Relaxed point defects in Zn2NiO4 (P4122)

Each is one defect in a periodic cell, named by the atoms that it adds and removes. Nearby atoms may have rearranged, and its site needn't be the most stable one. Unless it was free, the lattice is the bulk crystal's, which may come from another functional.

Ni in place of one O atom (Ni17O63Zn32, charge +1, atomic moments summing to 1 μB), loosely relaxed in r2SCAN:
112
Lattice="5.8824 5.8824 -8.0957 5.8824 -5.8824 -8.0957 -5.8824 5.8824 -8.0957" pbc="T T T"
Zn 4.443 5.826 -22.297
O 4.295 3.053 -20.382
O 7.465 3.073 -20.181
Zn 5.86 4.406 -20.209
O 4.138 5.769 -20.22
O 6.047 1.607 -18.3
O 2.806 4.222 -18.337
Ni 1.491 2.874 -18.203
Ni 7.348 2.961 -18.223
O 6.054 4.34 -18.185
O 2.8 1.522 -18.061
O 2.818 7.417 -18.111
O 8.674 1.6 -18.001
Zn 4.4 4.387 -17.2
Zn 5.786 1.409 -16.357
O 1.563 2.784 -16.333
O 1.6 8.665 -16.27
O 1.56 0.167 -16.161
O 4.254 0.16 -16.18
O 10.092 0.192 -16.187
Ni 2.905 1.471 -16.195
Ni 8.77 1.502 -16.161
O 4.31 6.059 -16.217
Ni 2.938 7.38 -16.194
O 7.395 0.227 -16.138
O 4.296 2.758 -16.065
O 1.592 6.071 -16.143
O 7.373 2.781 -16.043
Zn 1.461 4.386 -15.193
Zn 1.429 10.243 -15.189
O 3.042 1.532 -14.326
O 8.788 1.67 -14.258
O 3.038 7.46 -14.342
Zn 4.281 -0.09 -14.179
Ni 4.294 2.919 -14.213
O 5.846 3.989 -14.208
O -0.196 4.246 -14.195
Zn -1.412 5.914 -14.176
Zn 4.372 5.882 -14.194
O -0.224 10.156 -14.161
O -0.267 1.575 -14.139
Ni 7.172 2.679 -14.149
O -0.227 7.498 -14.134
O 8.899 -1.586 -13.982
O 3.01 4.384 -14.021
Zn 1.438 1.479 -13.169
Zn 1.465 7.373 -13.177
Zn 8.328 1.219 -12.356
O -1.617 3.021 -12.306
O 4.27 3.043 -12.34
O 7.466 2.979 -12.317
Ni 2.911 -1.528 -12.17
O 1.571 -0.204 -12.206
O 4.271 -0.181 -12.165
Ni 2.92 4.384 -12.171
O 1.59 5.702 -12.183
O 4.269 5.689 -12.169
Ni 8.783 -1.595 -12.106
Zn 5.804 -1.526 -12.115
O 7.409 -0.371 -12.093
Zn -0.006 4.439 -12.145
Zn 5.819 4.418 -12.109
O -1.623 5.664 -12.112
O 7.459 -2.911 -11.97
O 1.574 3.066 -12.007
Zn 4.427 1.485 -11.158
Zn -1.515 7.344 -11.155
Zn 4.349 7.344 -11.11
Zn -1.347 1.533 -10.988
O 2.802 -1.573 -10.287
O -3.092 4.255 -10.348
O 2.83 4.344 -10.297
O 6.051 -4.338 -10.152
Zn 1.5 0.034 -10.183
O 6.069 1.542 -10.159
O 6.039 -1.691 -10.072
O 0.282 1.64 -10.118
Ni 7.352 2.904 -10.14
Ni 1.549 2.992 -10.128
O 0.191 4.296 -10.102
O 6.038 4.251 -10.125
Zn 1.451 5.905 -10.142
Zn 7.263 -0.097 -10.019
O 2.871 1.661 -9.983
Zn -1.52 4.388 -9.167
Zn 4.369 -1.468 -9.111
Zn 4.392 4.418 -9.125
O 1.62 2.912 -8.26
O 1.602 0.35 -8.16
Zn 5.838 -4.445 -8.111
O 4.265 0.226 -8.138
Zn -0.01 1.529 -8.095
Zn 5.886 1.494 -8.104
Ni 2.964 1.594 -8.118
O -1.606 2.83 -7.963
O 4.25 -3.058 -7.941
O 4.315 2.87 -7.929
Zn 1.653 -1.222 -7.255
Zn 1.439 4.438 -7.045
O 3.034 1.599 -6.242
Ni 4.361 -2.93 -6.083
O -0.22 1.582 -6.056
Ni -1.55 2.923 -6.084
Ni 4.341 2.948 -6.06
O -0.245 4.287 -6.09
O 3.12 -1.51 -5.974
O -2.88 4.247 -5.933
Zn 1.459 1.442 -5.081
O -1.631 3.024 -4.21
Ni 2.925 -1.52 -4.107
O 1.561 -0.25 -4.13
Zn 1.435 -0.054 -2.039

Ni in place of one Zn atom (Ni17O64Zn31, charge +2), loosely relaxed in r2SCAN:
112
Lattice="5.8824 5.8824 -8.0957 5.8824 -5.8824 -8.0957 -5.8824 5.8824 -8.0957" pbc="T T T"
Zn 4.397 5.869 -22.218
Zn 5.87 4.394 -20.209
O 4.273 5.668 -20.182
O 7.462 3.037 -20.075
O 2.809 4.268 -18.356
O 6.085 1.594 -18.216
Ni 1.488 2.939 -18.191
Ni 7.411 2.929 -18.208
O 6.097 4.264 -18.157
Ni 1.532 8.824 -18.226
O 8.726 1.577 -18.067
O 2.835 7.472 -18.062
O 2.787 1.578 -18.044
Zn 4.41 4.413 -17.207
O 1.593 8.742 -16.353
O 1.453 2.79 -16.288
O 7.523 2.815 -16.336
O 4.207 0.205 -16.221
O 7.561 0.205 -16.163
O 10.336 0.298 -16.24
Zn 5.884 1.441 -16.192
Ni 2.891 1.526 -16.177
Ni 8.878 1.526 -16.208
O 1.603 6.094 -16.172
O 4.275 6.091 -16.229
Ni 2.941 7.412 -16.194
O 1.43 0.3 -16.146
O 4.245 2.816 -16.049
Zn 1.425 10.284 -15.155
Zn 1.468 4.464 -15.145
O -0.137 1.592 -14.309
O 3.04 1.578 -14.318
O 8.98 1.577 -14.341
O 3.047 7.47 -14.327
Zn 4.413 -0.003 -14.16
O 5.682 1.594 -14.168
Ni 4.357 2.929 -14.178
O -0.198 4.284 -14.187
O 5.671 4.264 -14.229
Zn -1.461 5.895 -14.159
Zn 4.417 5.88 -14.177
O -0.231 10.173 -14.17
O -0.206 7.498 -14.145
O 3.052 4.287 -14.016
Zn 7.367 1.464 -13.181
Zn 1.469 7.353 -13.162
Zn 1.504 1.456 -13.133
O -1.561 3.025 -12.33
O 4.306 3.038 -12.31
O -1.601 8.917 -12.284
Zn 5.876 -1.449 -12.155
O 1.585 -0.218 -12.163
O 7.485 -0.21 -12.178
Ni -2.924 4.346 -12.157
Zn 5.898 4.395 -12.178
O 1.619 5.674 -12.178
Ni 2.931 -1.53 -12.144
Ni 8.81 -1.536 -12.132
O 4.265 -0.208 -12.111
Zn 0.008 4.433 -12.134
Ni 2.954 4.353 -12.145
O -1.6 5.674 -12.111
O 4.3 5.665 -12.127
O 7.447 -2.858 -11.96
O 1.589 3.046 -11.99
O 7.487 3.034 -12.005
Zn 4.381 7.338 -11.155
Zn -1.469 1.472 -11.109
Zn 4.416 1.471 -11.127
Zn -1.482 7.347 -11.108
O 2.833 -1.596 -10.272
O -3.033 4.291 -10.289
O 2.858 4.299 -10.27
O 6.084 -1.597 -10.103
Zn 1.467 -0.002 -10.113
Zn 7.346 0.014 -10.13
O 0.216 1.611 -10.149
O 6.09 1.616 -10.145
Ni 1.533 2.943 -10.116
O 0.218 4.284 -10.084
O 6.117 4.291 -10.119
Zn 1.471 5.879 -10.128
O 6.022 -4.289 -9.98
O 2.837 1.588 -9.962
Zn 4.418 -1.418 -9.146
Zn -1.462 4.402 -9.117
Zn 4.461 4.4 -9.134
O 1.589 2.836 -8.251
Ni 5.882 -4.343 -8.097
O 1.61 0.209 -8.06
O 4.281 0.211 -8.118
Zn 0.001 1.462 -8.097
Ni 2.943 1.53 -8.095
Zn 5.884 1.478 -8.097
O 4.432 -3.09 -8.002
O -1.586 2.836 -7.942
O 4.293 2.859 -7.935
Zn 1.476 -1.47 -7.083
Zn 1.465 4.403 -7.077
O 3.05 1.59 -6.228
Ni 4.398 -2.945 -6.099
Ni -1.531 2.943 -6.077
Ni 4.353 2.943 -6.063
O -0.214 4.285 -6.108
O -0.214 1.61 -6.045
O 3.077 -1.616 -5.934
O -2.855 4.299 -5.923
O 3.036 4.291 -5.905
Zn 1.472 1.472 -5.084
O -1.586 3.045 -4.202
O 1.614 -0.216 -4.108
Zn 1.488 -0.013 -2.072

Ni in place of one Zn atom (Ni17O64Zn31, charge +1, atomic moments summing to 1 μB), relaxed in r2SCAN:
112
Lattice="5.8824 5.8824 -8.0957 5.8824 -5.8824 -8.0957 -5.8824 5.8824 -8.0957" pbc="T T T"
Zn 5.877 4.404 -20.232
O 4.275 5.674 -20.211
O 7.464 3.041 -20.083
Zn 4.41 7.352 -19.215
O 2.823 4.277 -18.366
O 6.084 1.599 -18.232
Ni 1.507 2.941 -18.181
Ni 7.401 2.937 -18.213
O 6.09 4.275 -18.18
Ni 1.531 8.822 -18.219
O 8.711 1.583 -18.067
O 2.838 7.469 -18.06
O 2.805 1.578 -18.046
Zn 4.414 4.411 -17.205
O 10.25 0.264 -16.251
O 1.534 2.823 -16.3
O 7.489 2.827 -16.343
O 1.596 8.732 -16.348
O 4.244 0.202 -16.221
O 7.522 0.202 -16.163
Zn 5.883 1.447 -16.192
Ni 0.002 1.533 -16.192
Ni 2.915 1.527 -16.178
Ni 8.852 1.525 -16.207
O 1.606 6.097 -16.165
O 4.278 6.089 -16.225
Ni 2.945 7.41 -16.191
O 1.515 0.267 -16.135
O 4.28 2.828 -16.042
Zn 1.475 4.446 -15.159
Zn 7.354 4.41 -15.181
Zn 1.451 10.299 -15.171
O -0.152 1.597 -14.321
O 3.056 1.585 -14.319
O 8.962 1.577 -14.339
O 3.049 7.468 -14.324
Zn 4.419 -0.004 -14.164
Zn 10.285 -0.019 -14.169
O 5.684 1.599 -14.153
Ni 4.366 2.938 -14.172
O -0.203 4.283 -14.2
O 5.679 4.276 -14.206
Zn -1.464 5.889 -14.165
Zn 4.419 5.882 -14.168
O -0.219 10.163 -14.19
O -0.206 7.491 -14.144
O 3.056 4.293 -14.013
Zn 1.492 1.463 -13.169
Zn 7.366 1.466 -13.174
Zn 1.47 7.352 -13.162
O -1.567 3.027 -12.328
O 4.304 3.042 -12.302
O -1.596 8.919 -12.293
O 1.592 -0.209 -12.179
O 7.487 -0.209 -12.176
Zn 5.891 4.405 -12.154
O 1.613 5.672 -12.178
Ni 2.935 -1.529 -12.145
Zn 5.881 -1.455 -12.145
Ni 8.815 -1.534 -12.141
O 4.272 -0.209 -12.111
Ni -2.929 4.349 -12.149
Zn 0.004 4.427 -12.144
Ni 2.951 4.354 -12.144
O -1.602 5.674 -12.113
O 4.293 5.674 -12.111
O 7.452 -2.856 -11.962
O 1.587 3.041 -12
O 7.482 3.037 -11.996
Zn 4.415 1.47 -11.127
Zn -1.481 7.348 -11.115
Zn 4.394 7.345 -11.12
O 2.829 -1.59 -10.276
O -3.032 4.286 -10.281
O 2.845 4.293 -10.275
O 0.21 1.605 -10.153
O 6.089 -1.599 -10.089
Zn 1.465 -0.001 -10.122
Zn 7.348 0.008 -10.124
O 6.091 1.61 -10.145
Ni 1.527 2.938 -10.124
O 0.212 4.278 -10.094
O 6.106 4.282 -10.099
Zn -4.399 5.864 -10.121
Zn 1.466 5.878 -10.124
O 6.037 -4.285 -9.968
O 2.835 1.585 -9.966
Zn 4.41 -1.438 -9.131
Zn -1.46 4.405 -9.109
Zn 4.435 4.416 -9.119
O 1.584 2.834 -8.256
O 1.607 0.206 -8.064
O 4.279 0.213 -8.125
Zn 0.001 1.458 -8.097
Ni 2.94 1.527 -8.098
Zn 5.884 1.475 -8.097
O 4.354 -3.063 -7.99
O -1.581 2.834 -7.938
O 4.29 2.849 -7.942
Zn 1.462 4.405 -7.083
O 3.047 1.586 -6.23
Ni 4.378 -2.942 -6.108
Ni -1.524 2.938 -6.07
Ni 4.355 2.938 -6.071
O -0.209 4.278 -6.099
O -0.208 1.604 -6.041
O 3.062 -1.606 -5.924
O -2.842 4.293 -5.919
O 3.036 4.285 -5.913
Zn 1.474 1.47 -5.074
O -1.584 3.041 -4.193
O 1.61 -0.209 -4.079
